Relaxed surfaces of BaSr3In6Ga2Ge15 (R3)

Miller indices refer to the conventional cell with roughly a = 15.8 Å, c = 19.3 Å. A slab's termination, or an adsorbate's site, needn't be the most stable one. Unless it was free, the lattice is the bulk crystal's, which may come from another functional.

A (0001) slab (4 Ba, 8 Ga, 60 Ge, 24 In and 12 Sr atoms), relaxed in r2SCAN with the first 45 atoms held:
108
Lattice="15.8289 0 0 7.9145 13.7082 0 0 0 29.3393" pbc="T T F"
In 3.021 1.549 12.711
In 12.977 1.842 12.711
Ge 16.806 3.327 12.661
Sr 14.614 5.857 12.687
Sr 19.278 9.727 12.687
In 7.745 10.317 12.711
Ge 10.307 11.198 12.661
Sr 13.595 11.832 12.687
Ge 20.373 12.891 12.661
Ge 17.976 5.525 13.07
Ge 11.625 9.086 13.07
Ge 17.885 12.805 13.07
Ga 8.863 1.301 13.548
Ge 5.157 2.908 13.501
Ge 10.732 3.012 13.501
Ga 4.61 5.382 13.548
Ga 10.271 7.025 13.548
Ge 7.854 7.789 13.501
Ge 15.145 2.292 14.222
Ge 22.1 11.97 14.222
Ge 10.241 13.154 14.222
Ge 15.829 9.139 14.321
Ba 7.914 4.569 14.718
Ga 0 0 15.018
In 16.875 6.817 15.153
In 13.296 9.394 15.153
In 17.317 11.205 15.153
Ge 7.841 1.162 15.818
Ge 5.546 2.111 15.818
Ge 11.228 3.747 15.818
Ge 10.902 6.21 15.818
Ge 5 6.336 15.818
Ge 6.97 7.85 15.818
In 3.963 0.076 16.24
In 13.782 3.394 16.24
In 5.999 10.239 16.24
Ge 14.825 5.805 16.592
Ge 19.218 9.936 16.592
Ge 13.444 11.675 16.592
Sr 17.148 3.244 16.84
Ge 12.878 7.324 16.77
Ge 18.876 7.491 16.77
Sr 10.064 10.944 16.84
Ge 15.733 12.601 16.77
Sr 20.275 13.229 16.84
Ge 0 0 6.959
In 13.77 0.165 8.619
In 1.172 1.701 8.619
In 8.801 11.843 8.619
Ge 13.302 6.711 9.277
Ge 19.195 8.164 9.277
Ge 14.99 12.541 9.277
Ge 15.507 5.776 9.523
Ge 18.902 10.541 9.523
Ge 13.078 11.099 9.523
Ge 3.287 0.93 10.11
Ge 13.38 2.382 10.11
Ge 7.076 10.397 10.11
In 5.939 0.96 10.159
Ge 15.656 3.428 10.229
In 12.028 4.663 10.159
In 5.776 8.085 10.159
Ge 20.861 11.845 10.229
Ge 10.969 12.144 10.229
Sr 10.176 1.426 10.701
Sr 4.061 4.183 10.701
Sr 9.506 8.1 10.701
Ge 7.914 4.569 10.821
In 17.344 7.133 10.879
In 13.335 8.83 10.879
In 16.808 11.454 10.879
Ba 0 0 11.692
Ge 15.829 9.139 11.892
Ge 7.135 2.433 12.018
Ge 10.155 4.963 12.018
Ge 6.453 6.313 12.018
Ge 0 0 17.539
In 9.423 2.664 17.464
In 5.51 4.215 17.464
In 8.81 6.829 17.464
Ba 15.829 9.139 17.784
Ge 2.356 0.427 18.456
Ge 14.281 1.827 18.456
Ge 7.106 11.454 18.456
Ge 7.914 4.569 18.788
Sr 6.818 1.175 19.028
Sr 11.402 5.317 19.028
Sr 5.523 7.216 19.028
Ge 18.16 6.632 19.088
Ge 12.492 8.374 19.088
Ge 16.835 12.411 19.088
Ge 10.198 0.825 19.236
Ge 3.53 4.464 19.236
Ge 10.015 8.419 19.236
In 15.523 5.705 19.253
In 18.956 10.591 19.253
In 13.008 11.121 19.253
Ga 12.515 0.417 19.753
Ga 2.018 2.662 19.753
Ga 9.211 10.63 19.753
Ge 15.454 3.183 20.234
Ge 21.175 11.792 20.234
Ge 10.859 12.442 20.234
Ge 14.031 7.365 20.77
Ge 18.264 8.469 20.77
Ge 15.191 11.582 20.77
Ba 0 0 21.048
Ga 15.829 9.139 20.995
